Relaxed surfaces of NiFe2O4 (P4122)

Miller indices refer to the conventional cell with roughly a = 5.9 Å, c = 8.4 Å. A slab's termination, or an adsorbate's site, needn't be the most stable one. Unless it was free, the lattice is the bulk crystal's, which may come from another functional.

A (110) slab (24 Fe, 12 Ni and 48 O atoms, net moment 24 μB), relaxed in r2SCAN+U:
84
Lattice="8.3568 0 0 0 8.3567 0 0 0 26.6802" pbc="T T F"
O 1.667 0.911 7.889
Fe 8.046 0.538 7.989
O 6.306 1.157 8.032
O 4.069 7.396 8.031
O 8.218 3.171 8.061
O 6.355 5.098 8.059
O 0.003 7.109 8.092
Ni 4.229 0.935 8.154
O 4.328 2.889 8.214
Fe 6.204 3.18 8.207
Fe 8.319 5.144 8.238
O 1.865 5.283 8.234
Ni 2.118 7.271 8.156
Fe 5.192 6.285 8.988
Fe 1.203 2.307 9.052
O 8.314 1.009 10.053
Ni 6.219 1.026 10.179
O 4.176 1.085 10.177
Fe 4.179 3.118 10.172
O 6.208 3.088 10.179
O 0.041 5.205 10.206
O 4.142 5.168 10.174
Fe 2.147 5.279 10.158
Ni 8.34 7.246 10.212
O 2.021 7.264 10.188
O 6.28 7.335 10.213
O 2.203 3.243 10.27
Fe 7.293 4.154 11.302
Fe 3.114 8.346 11.255
O 6.344 0.966 12.225
Fe 0.003 1.06 12.211
O 4.166 3.164 12.209
O 2.125 5.201 12.203
Fe 6.238 7.277 12.206
O 8.273 7.387 12.243
O 1.992 1.064 12.337
O 0.036 3.022 12.302
Ni 2.102 3.148 12.293
Ni 4.175 5.218 12.26
O 6.226 5.302 12.314
O 4.236 7.291 12.365
Fe 5.226 2.083 13.315
Fe 1.048 6.261 13.311
O 0.057 1.052 14.26
O 2.048 3.041 14.312
Ni 6.281 5.196 14.332
O 4.214 5.321 14.324
O 6.17 7.28 14.288
O 4.094 0.956 14.383
Fe 2.06 1.067 14.419
O 6.303 3.143 14.422
Ni 8.354 3.126 14.366
O 8.344 5.18 14.417
Fe 4.181 7.283 14.415
O 2.165 7.377 14.4
Fe 3.115 4.19 15.324
Fe 7.292 8.355 15.371
O 2.102 1.008 16.413
Ni 4.161 1.097 16.413
O 6.199 1.08 16.438
O 4.219 3.138 16.42
O 6.381 5.1 16.355
O 2.029 5.256 16.446
Ni 2.041 7.317 16.446
O 8.354 7.258 16.448
Fe 6.326 3.065 16.467
O 8.321 3.175 16.452
Fe 0.001 5.226 16.454
O 4.136 7.335 16.573
Fe 1.014 2.058 17.637
Fe 5.381 6.036 17.573
O 6.043 3.061 18.392
Fe 4.141 3.2 18.387
Fe 2.026 5.163 18.419
O 0.15 5.454 18.411
Ni 6.296 1.072 18.47
O 4.181 1.235 18.534
Ni 0.05 7.409 18.471
O 8.247 0.947 18.595
O 2.177 3.245 18.566
O 4.039 5.173 18.564
O 2.128 7.187 18.594
Fe 3.868 7.806 18.636
O 5.846 7.433 18.736

A (110) slab (24 Fe, 12 Ni and 48 O atoms, net moment 23.1 μB), relaxed in r2SCAN+U with the first 28 atoms held:
84
Lattice="8.3568 0 0 0 8.3567 0 0 0 25.7002" pbc="T T F"
Fe 1.045 2.092 11.248
Fe 5.223 6.265 11.248
O 6.198 3.11 12.223
O 0.07 5.246 12.223
Ni 6.268 1.035 12.284
O 4.204 1.114 12.264
Fe 4.178 3.102 12.325
O 2.159 3.204 12.316
O 4.108 5.153 12.316
Fe 2.089 5.255 12.325
O 2.064 7.243 12.264
Ni 0 7.321 12.284
O 8.331 1.015 12.362
O 6.293 7.341 12.362
Fe 3.134 0 13.34
Fe 7.312 4.178 13.335
O 4.153 3.163 14.313
O 2.115 5.194 14.313
O 6.338 0.975 14.359
Fe 0 1.076 14.35
O 0.025 3.065 14.411
Ni 2.089 3.143 14.391
Ni 4.178 5.214 14.391
O 6.242 5.292 14.411
Fe 6.268 7.28 14.35
O 8.287 7.382 14.359
O 2.019 1.068 14.452
O 4.248 7.289 14.452
Fe 5.66 1.64 7.813
Fe 0.608 6.717 7.813
O 4.019 0.854 8.005
O 0.093 1.011 7.997
O 2.054 3.025 8.041
O 4.214 5.332 8.041
O 6.175 7.346 7.997
O 2.249 7.503 8.005
Ni 0.068 3.1 8.141
O 6.439 3.259 8.114
O 8.186 5.097 8.114
Ni 6.199 5.257 8.141
Fe 2.054 1.14 8.233
Fe 4.214 7.217 8.233
Fe 3.134 4.178 9.063
Fe 7.312 0 9.15
O 6.18 1.157 10.104
O 0.088 7.2 10.104
O 2.118 0.995 10.158
Ni 4.143 1.049 10.235
O 4.24 3.107 10.205
Fe 6.271 3.192 10.218
O 8.305 3.157 10.161
O 2.028 5.25 10.205
O 6.32 5.2 10.161
Fe 8.353 5.164 10.218
Ni 2.124 7.308 10.235
O 4.15 7.362 10.158
Fe 5.218 2.081 15.43
Fe 1.05 6.276 15.43
O 0.061 1.05 16.41
O 4.103 0.971 16.429
O 6.311 3.176 16.446
O 8.314 5.181 16.446
O 6.206 7.307 16.41
O 2.165 7.386 16.429
Fe 2.07 1.1 16.547
Ni 0.009 3.134 16.48
O 2.076 3.071 16.458
Ni 6.259 5.223 16.48
O 4.192 5.285 16.458
Fe 4.197 7.257 16.547
Fe 7.312 0 17.61
Fe 3.134 4.178 17.625
Fe 6.261 3.128 18.417
Fe 0.007 5.228 18.417
O 2.285 0.848 18.466
Ni 4.195 1.058 18.468
O 6.146 1.18 18.525
O 4.323 3.004 18.542
O 8.186 3.302 18.502
O 6.438 5.055 18.502
O 1.945 5.353 18.542
O 0.121 7.176 18.525
Ni 2.072 7.299 18.468
O 3.983 7.509 18.466

A (001) slab (16 Fe, 8 Ni and 32 O atoms, net moment 15.4 μB), relaxed in r2SCAN+U with the first 26 atoms held:
56
Lattice="5.9091 0 0 0 5.9091 0 0 0 29.8791" pbc="T T F"
O 1.51 2.889 12.223
O 1.506 0.07 12.268
O 4.403 0.07 12.318
Fe 2.955 1.432 12.293
Ni 0 1.464 12.293
O 4.399 2.889 12.363
Fe 1.479 4.43 13.338
O 3.02 1.51 14.312
Ni 4.445 0 14.382
O 5.84 1.506 14.357
Fe 4.477 2.955 14.382
O 5.84 4.403 14.408
O 3.02 4.399 14.452
Fe 1.479 1.479 15.427
O 4.399 3.02 16.401
O 4.403 5.84 16.446
O 1.51 3.02 16.541
Ni 0 4.445 16.471
Fe 2.955 4.477 16.471
O 1.506 5.84 16.497
Fe 4.43 1.479 17.516
O 0.07 4.403 18.535
O 2.889 4.399 18.491
Ni 1.464 0 18.561
O 0.07 1.506 18.586
Fe 1.432 2.955 18.561
Fe 2.169 1.454 7.841
O 4.319 3.01 8.005
O 4.323 5.837 8.013
O 1.487 3.151 8.1
Ni 5.814 4.424 8.134
O 1.486 5.668 8.051
Fe 3.02 4.428 8.254
Fe 4.531 1.469 9.091
O 2.884 1.481 10.128
O 0.105 1.478 10.21
Fe 1.411 2.972 10.241
O 0.023 4.408 10.154
O 2.887 4.398 10.19
Ni 1.448 5.867 10.22
Fe 4.434 4.431 11.289
O 2.876 1.504 18.607
Fe 4.43 4.45 19.59
O 4.396 0.089 20.619
O 1.506 2.897 20.578
O 4.397 2.884 20.603
O 1.498 0.046 20.67
Fe 2.912 1.43 20.687
Ni 5.901 1.473 20.655
Fe 1.494 4.393 21.788
O 3.217 1.59 22.631
Fe 4.452 2.982 22.6
Ni 4.444 5.893 22.645
O 5.635 1.594 22.677
O 3.154 4.35 22.723
O 5.733 4.354 22.7

A (210) slab (32 Fe, 16 Ni and 64 O atoms, net moment 32 μB), relaxed in r2SCAN+U:
112
Lattice="8.3568 0 0 0 13.2131 0 0 0 24.8234" pbc="T T F"
O 4.227 3.565 7.135
O 4.314 9.756 7.106
Ni 2.501 9.99 7.402
O 5.892 6.303 7.637
O 2.221 11.82 7.675
Ni 4.254 11.81 7.794
Fe 4.232 5.288 7.861
O 2.297 5.466 7.881
Fe 5.248 8.321 7.875
O 6.162 12.049 7.864
Fe 3.482 2.288 8.088
O 4.289 0.641 8.432
O 8.301 0.787 8.447
Fe 6.367 0.55 8.538
O 0.08 7.368 8.459
O 3.876 7.353 8.647
Fe 1.947 7.14 8.679
Fe 7.23 6.054 8.973
O 1.975 9.187 9.041
Fe 1.066 12.544 8.95
O 6.339 2.511 9.096
O 1.953 2.664 9.131
Fe 8.27 2.602 9.2
O 6.33 9.189 9.166
Ni 8.34 9.197 9.17
O 8.276 4.529 9.612
Ni 2.037 4.63 9.725
O 4.194 4.655 9.742
Ni 6.273 11.194 9.688
O 8.346 11.16 9.739
O 4.185 11.273 9.768
O 2.141 0.064 10.399
Fe 5.29 3.296 10.446
Fe 3.12 9.866 10.425
Fe 4.14 13.154 10.393
O 6.188 13.187 10.421
O 2.068 6.542 10.517
Ni 4.147 6.586 10.499
O 6.231 6.652 10.513
O 4.099 1.913 11.036
O 0.04 2.032 11.075
Fe 2.091 1.985 11.094
Fe 6.246 8.543 11.062
O 8.285 8.657 11.124
O 4.229 8.54 11.201
O 6.338 10.5 11.647
O 2.021 3.893 11.655
Ni 8.337 3.998 11.732
Fe 8.35 10.625 11.669
Fe 7.277 0.659 11.808
O 2.011 10.563 11.795
O 6.304 3.972 11.873
Fe 1.001 7.275 11.861
O 4.117 12.624 12.308
Ni 6.257 5.944 12.443
O 4.211 6.015 12.447
O 0.033 12.483 12.377
Ni 2.078 12.555 12.38
O 8.295 5.874 12.515
O 2.126 1.313 12.951
Fe 3.098 4.626 13.015
O 6.19 7.935 13.028
Fe 5.18 11.223 12.963
Ni 4.159 1.287 13.092
O 6.199 1.392 13.169
Fe 4.171 7.873 13.154
O 2.159 7.998 13.176
O 0.05 9.959 13.622
O 4.219 3.254 13.748
Fe 6.27 3.3 13.729
O 4.106 9.841 13.7
O 8.277 3.373 13.788
Fe 2.068 9.956 13.761
O 2.053 11.846 14.31
Ni 8.325 11.913 14.324
O 6.246 11.957 14.307
Fe 1.112 1.989 14.377
O 6.32 5.221 14.425
O 2.009 5.312 14.402
Fe 8.318 5.345 14.431
Fe 7.298 8.632 14.398
O 0.016 0.63 15.081
Ni 6.216 0.656 15.099
O 0.007 7.225 15.056
Ni 2.095 7.304 15.135
O 4.167 7.338 15.084
O 4.098 0.757 15.212
Fe 4.091 2.684 15.624
O 6.131 2.621 15.693
O 2.16 2.774 15.727
O 2.152 9.31 15.657
Ni 4.162 9.301 15.654
O 6.153 9.311 15.783
Fe 5.245 5.954 15.873
Fe 3.052 12.444 15.851
Fe 6.126 11.359 16.144
O 8.055 11.145 16.176
Fe 2.188 4.735 16.285
O 4.123 4.499 16.377
O 0.111 4.644 16.391
O 4.259 11.131 16.365
Fe 7.66 2.997 16.735
Fe 1.07 10.177 16.948
O 6.475 13.032 16.942
O 1.984 6.45 16.959
Ni 0.075 6.689 17.029
Fe 0.054 13.211 16.962
O 6.4 6.679 17.149
O 1.714 12.196 17.186
Ni 6.679 8.508 17.421
O 0.048 1.72 17.688
O 0.136 8.743 17.718

A (211) slab (40 Fe, 20 Ni and 80 O atoms, net moment 39.9 μB), relaxed in r2SCAN+U with the first 50 atoms held:
140
Lattice="10.2349 0 0 -3.4117 11.3151 0 0 0 26.6888" pbc="T T F"
Fe 8.53 0.259 11.154
Fe 6.822 5.912 11.152
O 5.932 2.594 11.377
O 5.022 5.372 11.447
O 4.227 8.186 11.413
O 0.777 2.618 11.517
O -0.019 5.325 11.481
O -0.857 8.298 11.508
O -1.687 10.995 11.545
O 3.351 11.037 11.514
Ni 1.706 4.379 12.109
Fe 0 10.006 12.06
O 4.303 0.423 12.707
O 8.624 3.337 12.693
O 3.431 3.389 12.667
O 2.596 6.143 12.664
O 1.687 9.098 12.707
O 6.884 9.051 12.73
O 9.458 0.537 12.791
O 7.681 6.176 12.807
Fe 6.824 2.829 13.041
Fe 5.116 8.486 13.045
Ni -1.706 7.965 13.347
Fe 2.585 10.832 13.339
Fe 0 2.338 13.396
Ni 4.257 5.134 13.364
Ni -0.845 5.152 13.352
Fe -2.585 10.769 13.377
Fe 3.411 1.798 13.672
Fe 1.707 7.46 13.674
O 0.816 4.071 13.933
O -0.891 9.795 13.897
O 6.804 1.21 14.001
O 1.611 1.257 13.967
O 5.966 4.183 14.027
O -0.061 6.922 14.034
O 4.188 9.818 14.037
O 5.137 6.88 14.065
Ni 8.529 0.264 14.629
Fe 6.823 5.891 14.58
O 9.419 2.028 15.184
O 3.473 4.937 15.25
O 8.51 4.983 15.226
O 7.714 7.623 15.227
O 1.801 10.538 15.213
O 6.843 10.59 15.186
O 4.269 2.061 15.327
O 2.635 7.737 15.311
Fe 1.705 4.371 15.565
Fe 0.001 10.03 15.56
Ni 1.932 1.375 7.386
O 3.476 0.375 7.609
O 2.673 3.051 7.62
O 1.087 8.875 7.65
O 8.638 0.232 7.737
O 1.986 5.975 7.655
O 6.896 5.98 7.743
O 6.188 8.766 7.811
O 7.828 3.147 7.857
Fe 5.229 5.478 8.2
Fe 3.538 11.034 8.201
Fe 2.281 7.664 8.277
Ni 4.238 2.044 8.352
Ni 9.336 2.031 8.361
Ni 8.516 4.92 8.366
Fe 7.655 7.66 8.427
Fe 6.7 10.464 8.419
Fe 1.776 4.416 8.539
Fe 0.067 10.064 8.547
O 0.777 0.953 8.832
O -1.767 9.517 8.848
O 5.954 1.099 8.948
O -0.026 3.839 8.945
O -0.984 6.703 8.89
O 3.424 9.368 8.941
O 5.132 3.782 8.983
O 4.199 6.767 9.002
Fe 6.868 2.826 9.439
Ni 5.12 8.472 9.566
O 3.456 1.847 10.222
O 8.531 1.885 10.217
O 7.715 4.545 10.223
O 1.764 7.446 10.193
O 6.833 7.518 10.205
O 6.012 10.239 10.208
O 2.654 4.649 10.282
O 0.862 10.305 10.305
Fe 1.687 1.281 10.513
Fe -0.05 6.93 10.471
Ni 5.114 0.771 10.825
Fe -0.798 3.651 10.776
Fe 3.393 6.45 10.841
Ni -2.533 9.251 10.827
Ni 2.554 9.253 10.809
Fe 4.248 3.568 10.862
Fe -0.848 6.708 15.84
Ni 0.834 1.014 15.882
Ni 5.981 1.053 15.873
Ni 5.132 3.837 15.864
Fe 4.247 6.653 15.855
Fe 3.416 9.551 15.885
Fe 6.833 9.002 16.149
Fe 8.573 3.355 16.22
O 5.914 5.69 16.417
O 2.539 0.055 16.525
O 1.723 2.763 16.529
O 6.793 2.819 16.538
O 0.789 5.714 16.52
O -0.036 8.408 16.507
O 5.038 8.462 16.515
O 4.216 11.255 16.456
Fe 3.423 1.774 17.164
Ni 1.687 7.453 17.175
O 5.084 0.885 17.782
O 4.308 3.473 17.759
O -0.712 3.649 17.821
O -1.644 6.402 17.797
O 3.443 6.493 17.757
O 2.61 9.2 17.757
O 0.023 0.812 17.868
O -2.507 9.27 17.865
Fe 8.441 0.29 18.15
Fe 6.783 5.845 18.125
Fe 0.859 2.576 18.285
Fe 0.058 5.413 18.335
Ni -1.65 11.095 18.35
Fe 6.237 2.647 18.4
Ni -0.767 8.225 18.37
Ni 4.249 8.222 18.366
Fe 3.288 4.8 18.494
Fe 1.498 10.504 18.493
O 2.388 1.563 18.835
O 0.69 7.079 18.914
O 1.6 4.321 18.977
O -0.135 9.991 19.036
O 7.429 1.446 19.08
O 6.53 4.335 19.058
O 5.918 7.26 19.112
O 5.094 9.935 19.132
Fe 6.58 8.928 19.271
